Relaxed crystal structures

BaVS3 (P4/mmm), relaxed in r2SCAN:
{"group": "P4/mmm", "cell": {"a": 4.67, "c": 4.908}, "sites": [["Ba", "1a", 0, 0, 0], ["V", "1d", 0.5, 0.5, 0.5], ["S", "1c", 0.5, 0.5, 0], ["S", "2e", 0, 0.5, 0.5]]}

BaVS3 (P63/mmc), relaxed in r2SCAN:
{"group": "P6_3/mmc", "cell": {"a": 6.756, "c": 11.135}, "sites": [["Ba", "2a", 0, 0, 0], ["Ba", "2c", "1/3", "2/3", 0.25], ["V", "4f", "1/3", "2/3", 0.6161], ["S", "6g", 0.5, 0, 0], ["S", "6h", 0.1737, 0.3474, 0.75]]}

BaVS3 (P21/c), relaxed in r2SCAN:
{"group": "P2_1/c", "cell": {"a": 12.284, "b": 6.487, "c": 6.037, "beta": 95.32}, "sites": [["V", "4e", -0.0025, 0.1033, 0.74], ["S", "4e", 0.1149, 0.1327, 0.444], ["S", "4e", 0.1125, 0.6286, 0.4422], ["Ba", "4e", 0.3567, 0.0003, 0.2233], ["S", "4e", 0.3882, 0.5011, 0.2289]]}

BaVS3 (P21/c), relaxed in r2SCAN:
{"group": "P2_1/c", "cell": {"a": 11.543, "b": 6.812, "c": 6.242, "beta": 80.58}, "sites": [["V", "4e", 0.0044, 0.1083, 0.7718], ["S", "4e", 0.1196, 0.1398, 0.4044], ["S", "4e", 0.1197, 0.6505, 0.3696], ["Ba", "4e", 0.3213, 0.0142, 0.0604], ["S", "4e", 0.5045, 0.1168, 0.3867]]}

BaVS3 (F222), relaxed in r2SCAN:
{"group": "F222", "cell": {"a": 8.304, "b": 9.927, "c": 22.805}, "sites": [["Ba", "8g", 0, 0, 0.2047], ["Ba", "8h", 0.25, 0.25, 0.0438], ["V", "16k", 0.1227, 0.1255, 0.6258], ["S", "8g", 0, 0, 0.4543], ["S", "8h", 0.25, 0.25, 0.704], ["S", "16k", 0.0999, 0.1494, 0.9148], ["S", "16k", 0.1505, 0.1012, 0.3353]]}

BaVS3 (C2/c), relaxed in r2SCAN:
{"group": "C2/c", "cell": {"a": 9.998, "b": 8.292, "c": 12.071, "beta": 111.04}, "sites": [["V", "4a", 0, 0, 0], ["V", "4c", 0.25, 0.25, 0], ["Ba", "8f", 0.6807, 0.1354, 0.1618], ["S", "8f", 0.9268, 0.9065, 0.1607], ["S", "8f", 0.563, 0.774, 0.082], ["S", "8f", 0.7618, 0.4734, 0.0772]]}

BaVS3 (Cmmm), relaxed in PBE:
{"group": "Cmmm", "cell": {"a": 6.798, "b": 13.898, "c": 4.59}, "sites": [["Ba", "4i", 0, 0.1492, 0], ["V", "4j", 0, 0.3858, 0.5], ["S", "4f", 0.25, 0.25, 0.5], ["S", "4h", 0.2439, 0, 0.5], ["S", "4i", 0, 0.3809, 0]]}

BaVS3 (C2/c), relaxed in r2SCAN:
{"group": "C2/c", "cell": {"a": 8.292, "b": 10.021, "c": 11.737, "beta": 107.68}, "sites": [["Ba", "8f", 0.2017, 0.342, 0.6668], ["V", "4a", 0, 0, 0], ["V", "4c", 0.25, 0.25, 0], ["S", "8f", 0.0096, 0.2241, 0.0781], ["S", "8f", 0.0934, 0.1011, 0.8365], ["S", "8f", 0.1876, 0.4756, 0.9212]]}

BaVS3 (Fdd2), relaxed in r2SCAN:
{"group": "Fdd2", "cell": {"a": 8.398, "b": 22.351, "c": 9.848}, "sites": [["V", "16b", 0.1016, 0.1244, 0], ["Ba", "16b", 0.2421, 0.0429, 0.6741], ["S", "16b", 0.9425, 0.043, 0.904], ["S", "16b", 0.0796, 0.0899, 0.2348], ["S", "16b", 0.3722, 0.081, 0.0272]]}
